Relaxed crystal structures

LuBiTe3 (R3m), relaxed in r2SCAN+rVV10:
{"group": "R3m", "cell": {"a": 4.317, "c": 31.247}, "sites": [["Lu", "3a", 0, 0, 0], ["Bi", "3a", 0, 0, 0.2031], ["Te", "3a", 0, 0, 0.3837], ["Te", "3a", 0, 0, 0.607], ["Te", "3a", 0, 0, 0.8152]]}
